Relaxed structures from a DFT study of Hf on Al's site at the superlattice intrinsic stacking fault on (111) in Al3Sc (Pm-3m)

They can include metastable forms and reference structures, such as a clean host or a free molecule. Learned potentials proposed many of the starting structures, and made any amorphous part.

A guest at one site (Al89HfSc30, net moment 0.9 μB), relaxed in r2SCAN:
120
Lattice="8.6692 -5.0052 0 0 10.0104 0 -2.8897 -1.6684 23.5511" pbc="T T T"
Sc 5.776 -3.33 1.209
Al 1.441 -0.827 1.21
Al 4.331 -0.827 1.209
Al 7.221 -0.826 1.214
Al -0.004 1.674 1.212
Sc 2.887 1.675 1.21
Al 5.776 1.675 1.212
Al 1.442 4.178 1.211
Al 4.332 4.177 1.212
Al 7.221 4.179 1.21
Sc -0.004 6.681 1.209
Al 2.887 6.682 1.209
Al 7.223 -4.166 3.565
Sc 2.888 -1.662 3.559
Al 5.778 -1.662 3.567
Al 1.444 0.84 3.565
Al 4.335 0.84 3.564
Al 7.223 0.841 3.564
Sc -0.001 3.342 3.565
Al 2.889 3.343 3.567
Sc 5.779 3.341 3.564
Al 1.444 5.846 3.564
Al 4.334 5.846 3.566
Al -0.001 8.349 3.565
Al 4.337 -2.497 5.913
Al 7.224 -2.498 5.919
Sc -0.006 0.01 5.932
Al 2.89 0.004 5.913
Sc 5.785 0.008 5.93
Al 1.442 2.507 5.925
Al 4.339 2.508 5.919
Al 7.224 2.513 5.924
Al 0.003 5.01 5.919
Sc 2.89 5.005 5.931
Al 5.781 5.011 5.92
Al 1.448 7.516 5.912
Al 1.451 -0.828 8.241
Al 4.348 -0.827 8.249
Al 2.898 6.671 8.247
Sc 5.782 -3.33 8.276
Al 7.243 -0.834 8.279
Al 0.005 1.664 8.302
Sc 2.9 1.669 8.271
Al 5.79 1.689 8.279
Al 1.438 4.164 8.282
Al 4.353 4.166 8.279
Al 7.237 4.179 8.304
Sc 0.015 6.679 8.27
Sc 2.941 -1.692 10.534
Al 7.317 -4.218 10.646
Al 5.797 -1.589 10.623
Al 1.412 0.798 10.631
Al 4.398 0.789 10.616
Al 7.15 0.804 10.61
Al 2.884 3.429 10.608
Al 1.521 5.816 10.615
Al 4.282 5.795 10.624
Al 0.021 8.401 10.629
Sc 5.769 3.335 10.658
Sc 0.003 3.359 10.658
Al 2.903 -3.387 12.979
Sc 5.813 -3.35 12.956
Hf 1.533 -0.874 12.953
Al -1.309 -0.798 12.986
Al 4.39 -0.811 12.976
Al 0.044 1.545 12.986
Al 5.776 1.578 12.982
Sc 2.923 1.759 12.961
Al -1.537 4.2 12.983
Al 1.526 4.23 12.981
Al 4.268 4.247 12.982
Sc -0.055 6.611 12.961
Al 4.356 -4.169 15.33
Al 0.007 -1.656 15.312
Al 5.792 -1.68 15.334
Al -1.435 0.834 15.329
Al 1.443 0.83 15.31
Al 4.312 0.838 15.332
Al 2.882 3.338 15.347
Sc 5.766 3.338 15.322
Sc -0.005 3.355 15.323
Al -1.444 5.852 15.345
Al 1.433 5.86 15.333
Sc 2.927 -1.687 15.433
Al 5.776 -4.995 17.693
Al 1.423 -2.494 17.71
Al 4.345 -2.503 17.724
Sc -0.011 0.013 17.698
Al 2.877 0.024 17.709
Sc 5.768 0.01 17.675
Al -1.45 2.51 17.694
Al 1.442 2.509 17.685
Al 4.327 2.517 17.695
Al -0.011 5.013 17.694
Sc 2.882 5.019 17.675
Al -1.447 7.516 17.685
Al 5.772 1.676 20.046
Al -1.45 4.18 20.046
Al 1.44 4.183 20.048
Al 4.33 4.182 20.047
Al 2.884 -3.331 20.051
Sc 5.779 -3.329 20.062
Al -1.45 -0.825 20.053
Al 1.437 -0.823 20.055
Al 4.332 -0.823 20.053
Al -0.004 1.678 20.052
Sc 2.883 1.682 20.054
Sc -0.01 6.683 20.053
Al 4.33 -4.164 22.407
Al -0.004 -1.659 22.406
Sc 2.887 -1.66 22.407
Al 5.776 -1.659 22.407
Al -1.446 0.842 22.408
Al 1.44 0.843 22.407
Al 4.332 0.842 22.406
Sc -0.003 3.347 22.407
Al 2.886 3.347 22.404
Sc 5.776 3.345 22.407
Al -1.449 5.848 22.405
Al 1.442 5.847 22.404

A guest at one site (Al89HfSc30), relaxed in r2SCAN:
120
Lattice="8.6692 -5.0052 0 0 10.0104 0 -2.8897 -1.6684 23.5511" pbc="T T T"
Sc 5.78 -3.332 1.22
Al 1.446 -0.828 1.217
Al 4.335 -0.83 1.215
Al 7.226 -0.83 1.216
Al 0.002 1.674 1.216
Sc 2.891 1.674 1.218
Al 5.78 1.674 1.216
Al 1.445 4.176 1.216
Al 4.335 4.177 1.217
Al 7.225 4.177 1.215
Sc 0 6.679 1.219
Al 2.89 6.679 1.218
Al 7.224 -4.166 3.575
Sc 2.889 -1.662 3.569
Al 5.779 -1.66 3.573
Al 1.443 0.841 3.572
Al 4.335 0.839 3.573
Al 7.223 0.841 3.573
Sc -0.001 3.343 3.57
Al 2.887 3.344 3.574
Sc 5.778 3.342 3.569
Al 1.444 5.846 3.576
Al 4.333 5.847 3.574
Al -0.002 8.349 3.576
Al 4.329 -2.493 5.928
Al 7.223 -2.493 5.931
Sc -0.004 0.008 5.942
Al 2.887 0.005 5.927
Sc 5.778 0.006 5.94
Al 1.437 2.513 5.931
Al 4.334 2.511 5.927
Al 7.22 2.511 5.928
Al -0.003 5.011 5.932
Sc 2.887 5.013 5.943
Al 5.777 5.011 5.931
Al 1.442 7.515 5.927
Sc 5.774 -3.321 8.293
Al 1.446 -0.831 8.274
Al 4.329 -0.827 8.279
Al 7.227 -0.827 8.288
Al -0.005 1.69 8.283
Sc 2.885 1.68 8.282
Al 5.777 1.681 8.278
Al 1.43 4.177 8.286
Al 4.339 4.181 8.276
Al 7.214 4.18 8.281
Sc -0.008 6.683 8.292
Al 2.883 6.691 8.277
Al 7.294 -4.206 10.626
Sc 2.883 -1.663 10.621
Al 5.772 -1.569 10.644
Al 1.363 0.796 10.604
Al 4.403 0.803 10.585
Al 7.142 0.803 10.646
Al 2.886 3.438 10.605
Sc 5.778 3.353 10.623
Al 1.514 5.808 10.626
Al 4.264 5.805 10.618
Al 0 8.43 10.617
Sc -0.004 3.346 10.658
Sc 5.786 -3.356 12.947
Al 4.359 -0.803 12.947
Al 5.77 1.64 12.949
Sc 2.853 1.695 12.873
Sc 0.024 6.688 12.95
Al 2.904 -3.42 12.957
Al -1.361 -0.795 12.957
Al 1.394 -0.782 12.964
Al -0.002 1.592 12.982
Al -1.548 4.238 13.018
Al 1.514 4.221 12.981
Al 4.27 4.201 12.964
Al 4.351 -4.172 15.32
Al 0.012 -1.674 15.323
Sc 2.859 -1.74 15.32
Al 5.779 -1.7 15.347
Al 1.495 0.841 15.319
Hf 4.391 0.806 15.258
Al -1.429 0.856 15.325
Sc 0.007 3.336 15.318
Al 2.912 3.297 15.321
Sc 5.831 3.404 15.32
Al 1.438 5.82 15.327
Al -1.414 5.862 15.346
Al 5.784 -5.002 17.698
Al 1.449 -2.5 17.7
Al 4.342 -2.495 17.69
Sc -0.001 -0.006 17.675
Al 2.917 0.015 17.657
Sc 5.836 -0.027 17.747
Al -1.425 2.49 17.687
Al 1.47 2.494 17.674
Al 4.341 2.479 17.658
Al 0.027 5.002 17.687
Sc 2.9 5.018 17.674
Al -1.444 7.506 17.692
Al 1.453 -0.828 20.042
Al 0.007 1.668 20.049
Al 4.34 4.171 20.042
Al 2.892 -3.337 20.054
Sc 5.783 -3.333 20.051
Al -1.439 -0.827 20.054
Al 4.331 -0.828 20.058
Sc 2.891 1.675 20.059
Al 5.778 1.677 20.058
Al -1.428 4.168 20.068
Al 1.455 4.175 20.051
Sc 0.004 6.679 20.052
Al 4.339 -4.164 22.41
Al 0.002 -1.662 22.407
Sc 2.89 -1.662 22.409
Al 5.783 -1.666 22.411
Al -1.44 0.838 22.409
Al 1.447 0.838 22.411
Al 4.335 0.842 22.413
Sc 0.006 3.341 22.412
Al 2.893 3.344 22.41
Sc 5.781 3.344 22.409
Al -1.439 5.845 22.413
Al 1.451 5.843 22.408

A guest at one site (Al89HfSc30), relaxed in r2SCAN:
120
Lattice="8.6692 -5.0052 0 0 10.0104 0 -2.8897 -1.6684 23.5511" pbc="T T T"
Sc 5.776 -3.327 1.22
Al 1.445 -0.829 1.218
Al 4.333 -0.825 1.218
Al 7.224 -0.828 1.22
Al -0.004 1.674 1.22
Sc 2.884 1.676 1.221
Al 5.779 1.673 1.221
Al 1.441 4.178 1.222
Al 4.33 4.18 1.226
Al 7.226 4.179 1.221
Sc 0 6.679 1.225
Al 2.888 6.682 1.223
Al 7.226 -4.167 3.579
Sc 2.89 -1.663 3.578
Al 5.78 -1.66 3.576
Al 1.444 0.839 3.576
Al 4.336 0.839 3.578
Al 7.224 0.839 3.578
Sc 0 3.343 3.578
Al 2.889 3.345 3.578
Sc 5.78 3.342 3.575
Al 1.446 5.845 3.58
Al 4.334 5.845 3.577
Al 0 8.35 3.579
Al 4.335 -2.497 5.933
Al 7.229 -2.496 5.934
Sc 0.003 0.005 5.947
Al 2.893 0.003 5.934
Sc 5.783 0.003 5.947
Al 1.446 2.509 5.934
Al 4.339 2.509 5.933
Al 7.224 2.51 5.935
Al 0.001 5.007 5.936
Sc 2.892 5.01 5.947
Al 5.782 5.005 5.935
Al 1.45 7.515 5.935
Sc 5.786 -3.331 8.29
Al 1.455 -0.834 8.283
Al 4.332 -0.832 8.286
Al 7.238 -0.834 8.287
Al 0.006 1.68 8.287
Sc 2.895 1.673 8.29
Al 5.784 1.682 8.284
Al 1.444 4.17 8.289
Al 4.347 4.173 8.283
Al 7.221 4.169 8.286
Sc 0.006 6.678 8.291
Al 2.897 6.686 8.285
Al 7.3 -4.214 10.624
Sc 2.895 -1.662 10.646
Al 5.785 -1.584 10.625
Al 1.378 0.792 10.624
Al 4.414 0.794 10.617
Al 7.159 0.797 10.626
Sc 5.783 3.338 10.645
Al 2.898 3.427 10.623
Al 1.526 5.803 10.625
Al 4.275 5.805 10.62
Al 0.004 8.423 10.62
Sc 0.008 3.339 10.652
Sc 2.904 1.667 12.927
Sc 0.009 6.668 12.949
Al 2.903 -3.417 12.962
Sc 5.794 -3.333 12.95
Al -1.365 -0.796 12.961
Al 1.378 -0.792 12.972
Al 4.41 -0.791 12.97
Al 0.014 1.578 12.962
Al 5.786 1.59 12.972
Al -1.523 4.223 12.958
Al 1.535 4.213 12.96
Al 4.272 4.218 12.972
Sc -0.039 3.363 15.234
Al 4.35 -4.167 15.297
Al 0.009 -1.674 15.298
Sc 2.893 -1.685 15.302
Al 5.768 -1.667 15.321
Al -1.436 0.845 15.314
Al 1.45 0.85 15.322
Al 4.31 0.853 15.328
Al 2.883 3.332 15.323
Sc 5.799 3.348 15.303
Al 1.443 5.835 15.316
Al -1.445 5.857 15.319
Al 5.783 -4.998 17.675
Al 1.445 -2.5 17.675
Al 4.35 -2.479 17.678
Sc -0.038 -0.066 17.659
Al 2.881 0.008 17.681
Sc 5.779 0.006 17.666
Al -1.428 2.502 17.674
Hf 1.452 2.505 17.68
Al 4.328 2.516 17.681
Al 0.014 5 17.672
Sc 2.933 5.081 17.66
Al -1.451 7.49 17.677
Al 1.441 -0.815 20.042
Al 4.347 -0.84 20.041
Al 0.007 1.673 20.034
Al 5.797 1.669 20.041
Al -1.423 4.165 20.028
Al 1.451 4.171 20.034
Al 4.321 4.174 20.043
Al 2.885 -3.331 20.056
Sc 5.764 -3.339 20.052
Al -1.448 -0.824 20.055
Sc 2.936 1.648 20.118
Sc 0 6.697 20.052
Al 4.332 -4.16 22.415
Al -0.006 -1.66 22.414
Sc 2.886 -1.657 22.405
Al 5.779 -1.661 22.41
Al -1.444 0.841 22.404
Al 1.432 0.845 22.423
Al 4.346 0.836 22.43
Sc -0.008 3.349 22.423
Sc 5.775 3.346 22.405
Al 2.881 3.352 22.422
Al -1.445 5.847 22.412
Al 1.446 5.845 22.403

A guest at one site (Al89HfSc30), relaxed in r2SCAN:
120
Lattice="8.6692 -5.0052 0 0 10.0104 0 -2.8897 -1.6684 23.5511" pbc="T T T"
Sc 5.773 -3.327 1.22
Al 1.444 -0.827 1.217
Al 4.321 -0.825 1.233
Al 7.233 -0.834 1.241
Al -0.003 1.674 1.221
Sc 2.882 1.679 1.234
Al 5.77 1.683 1.234
Al 1.443 4.178 1.221
Al 4.334 4.175 1.216
Al 7.22 4.181 1.226
Sc -0.007 6.68 1.22
Al 2.883 6.681 1.227
Al 7.225 -4.167 3.581
Sc 2.883 -1.661 3.58
Al 5.778 -1.662 3.584
Al 1.44 0.84 3.583
Al 4.331 0.842 3.588
Al 7.224 0.841 3.584
Sc -0.001 3.341 3.582
Al 2.887 3.346 3.585
Sc 5.775 3.346 3.579
Al 1.445 5.844 3.582
Al 4.331 5.847 3.581
Al -0.005 8.349 3.581
Al 4.333 -2.496 5.94
Al 7.226 -2.496 5.938
Al 2.889 0.005 5.939
Al 1.442 2.51 5.94
Al 4.337 2.51 5.938
Al 7.222 2.509 5.94
Al 0 5.009 5.939
Al 5.78 5.01 5.937
Al 1.445 7.513 5.936
Sc 0 0.005 5.952
Sc 5.779 0.006 5.954
Sc 2.89 5.011 5.955
Sc 5.783 -3.331 8.295
Al 1.455 -0.832 8.288
Al 4.331 -0.833 8.29
Al 7.233 -0.831 8.29
Al 0.002 1.681 8.289
Sc 2.894 1.675 8.296
Al 5.783 1.682 8.29
Al 1.44 4.173 8.291
Al 4.344 4.173 8.289
Al 7.22 4.173 8.29
Sc 0.004 6.679 8.296
Al 2.894 6.687 8.288
Al 7.3 -4.208 10.623
Sc 2.896 -1.665 10.647
Al 5.783 -1.579 10.625
Al 1.38 0.797 10.626
Al 4.412 0.797 10.626
Al 7.157 0.798 10.629
Sc 0.005 3.341 10.649
Sc 5.785 3.343 10.649
Al 2.894 3.424 10.628
Al 1.521 5.801 10.625
Al 4.266 5.803 10.626
Al 0.004 8.429 10.625
Sc 5.784 -3.334 12.941
Sc 2.9 1.672 12.947
Sc 0.008 6.674 12.947
Al 2.897 -3.419 12.968
Al -1.368 -0.791 12.966
Al 1.383 -0.791 12.965
Al 4.413 -0.789 12.967
Al 0.006 1.589 12.967
Al 5.788 1.591 12.973
Al -1.508 4.215 12.972
Al 1.521 4.212 12.972
Al 4.271 4.215 12.972
Al 4.348 -4.165 15.309
Al 0.014 -1.681 15.301
Sc 2.9 -1.671 15.291
Al 5.786 -1.675 15.312
Al -1.454 0.844 15.291
Al 1.468 0.836 15.299
Al 4.331 0.839 15.317
Sc 0.01 3.334 15.309
Al 2.9 3.329 15.308
Sc 5.792 3.335 15.309
Al -1.426 5.842 15.306
Al 1.443 5.848 15.317
Sc -0.039 0.031 17.587
Al 5.77 -4.993 17.671
Al 1.443 -2.495 17.681
Al 4.317 -2.487 17.685
Al 2.889 0.009 17.679
Sc 5.802 0.012 17.652
Al -1.454 2.515 17.673
Al 1.455 2.493 17.671
Al 4.343 2.502 17.66
Al 0.011 5.01 17.659
Sc 2.896 4.99 17.653
Al -1.424 7.515 17.671
Al 2.881 -3.329 20.042
Sc 5.783 -3.332 20.042
Al -1.427 -0.836 20.035
Hf 1.451 -0.831 20.034
Al 4.328 -0.82 20.043
Al 0.016 1.665 20.034
Sc 2.935 1.745 20.042
Al 5.783 1.67 20.038
Al -1.456 4.157 20.038
Al 1.45 4.177 20.039
Al 4.349 4.198 20.036
Sc -0.037 6.607 20.043
Al 4.347 -4.175 22.406
Al 0.008 -1.662 22.395
Al 5.795 -1.667 22.405
Al -1.423 0.828 22.393
Al 1.45 0.833 22.395
Al 4.325 0.836 22.408
Al 2.886 3.346 22.42
Sc 5.766 3.334 22.41
Sc 0.001 3.361 22.411
Al -1.45 5.849 22.421
Al 1.444 5.857 22.408
Sc 2.934 -1.688 22.476

A guest at one site (Al89HfSc30), relaxed in r2SCAN:
120
Lattice="8.6692 -5.0052 0 0 10.0104 0 -2.8897 -1.6684 23.5511" pbc="T T T"
Sc 5.78 -3.312 1.224
Al 1.435 -0.832 1.219
Al 4.331 -0.825 1.231
Al 7.223 -0.818 1.219
Al -0.005 1.674 1.232
Sc 2.875 1.664 1.223
Al 5.789 1.676 1.207
Al 1.458 4.164 1.215
Al 4.358 4.163 1.204
Al 7.227 4.167 1.204
Al 2.907 6.674 1.217
Sc 0.047 6.651 1.289
Al 7.225 -4.168 3.579
Sc 2.884 -1.66 3.578
Al 5.774 -1.659 3.588
Al 1.44 0.843 3.588
Al 4.337 0.841 3.58
Al 7.212 0.843 3.594
Sc -0.005 3.346 3.578
Al 2.888 3.344 3.583
Sc 5.771 3.349 3.594
Al 1.456 5.838 3.603
Al 4.334 5.847 3.584
Al -0.009 8.359 3.595
Al 4.333 -2.496 5.943
Al 7.226 -2.493 5.942
Al 2.887 0.004 5.942
Al 1.444 2.51 5.943
Al 4.334 2.51 5.945
Al 7.218 2.513 5.949
Al 0 5.007 5.944
Al 5.778 5.01 5.947
Al 1.449 7.518 5.944
Sc -0.004 0.009 5.955
Sc 5.776 0.008 5.956
Sc 2.891 5.011 5.959
Sc 5.783 -3.33 8.304
Al 1.454 -0.832 8.293
Al 4.328 -0.834 8.294
Al 7.234 -0.832 8.293
Al 0.003 1.683 8.291
Sc 2.893 1.674 8.304
Al 5.781 1.684 8.294
Al 1.439 4.173 8.295
Al 4.344 4.175 8.295
Al 7.217 4.174 8.295
Sc 0.003 6.68 8.301
Al 2.892 6.688 8.293
Al 7.301 -4.209 10.63
Al 5.783 -1.579 10.63
Al 1.376 0.798 10.632
Al 4.41 0.796 10.63
Al 7.155 0.797 10.631
Al 2.891 3.426 10.631
Al 1.519 5.803 10.631
Al 4.263 5.803 10.631
Al 0.002 8.43 10.631
Sc 2.893 -1.664 10.654
Sc 0.004 3.341 10.653
Sc 5.783 3.341 10.657
Sc 5.783 -3.334 12.947
Sc 2.894 1.672 12.95
Sc 0.003 6.678 12.948
Al 2.893 -3.414 12.977
Al -1.37 -0.789 12.976
Al 1.379 -0.789 12.975
Al 4.41 -0.792 12.974
Al 0.005 1.589 12.976
Al 5.785 1.588 12.975
Al -1.511 4.215 12.974
Al 1.519 4.216 12.975
Al 4.267 4.217 12.975
Al 4.347 -4.166 15.312
Al 0.007 -1.673 15.315
Sc 2.897 -1.67 15.308
Al 5.784 -1.676 15.31
Al -1.448 0.842 15.314
Al 1.455 0.84 15.309
Al 4.336 0.838 15.307
Sc 0.001 3.34 15.304
Al 2.893 3.333 15.312
Sc 5.788 3.338 15.306
Al -1.431 5.847 15.309
Al 1.441 5.846 15.314
Sc 5.792 -0.002 17.64
Al 1.442 2.511 17.648
Al 5.79 -5.001 17.662
Al 1.451 -2.504 17.663
Al 4.341 -2.498 17.672
Sc 0.01 0.002 17.656
Al 2.903 -0.005 17.655
Al -1.442 2.503 17.667
Al 4.351 2.503 17.656
Al 0.006 5.011 17.668
Sc 2.899 5.006 17.656
Al -1.44 7.51 17.672
Sc 5.784 -3.35 20.03
Al 2.9 -3.335 20.017
Al -1.435 -0.833 20.018
Al 1.459 -0.824 20.03
Al 4.333 -0.823 20.041
Al -0.011 1.676 20.032
Sc 2.848 1.7 19.964
Al 5.775 1.675 20.039
Al -1.466 4.19 20.047
Al 1.439 4.187 20.034
Al 4.34 4.164 20.03
Sc 0.02 6.687 20.029
Al 4.338 -4.166 22.401
Al 0.004 -1.663 22.399
Sc 2.854 -1.733 22.4
Al 5.771 -1.662 22.405
Al 1.462 0.832 22.397
Hf 4.341 0.838 22.397
Al -1.428 0.858 22.399
Sc 0.004 3.342 22.399
Al 2.906 3.335 22.397
Sc 5.824 3.412 22.399
Al 1.438 5.825 22.399
Al -1.45 5.854 22.406
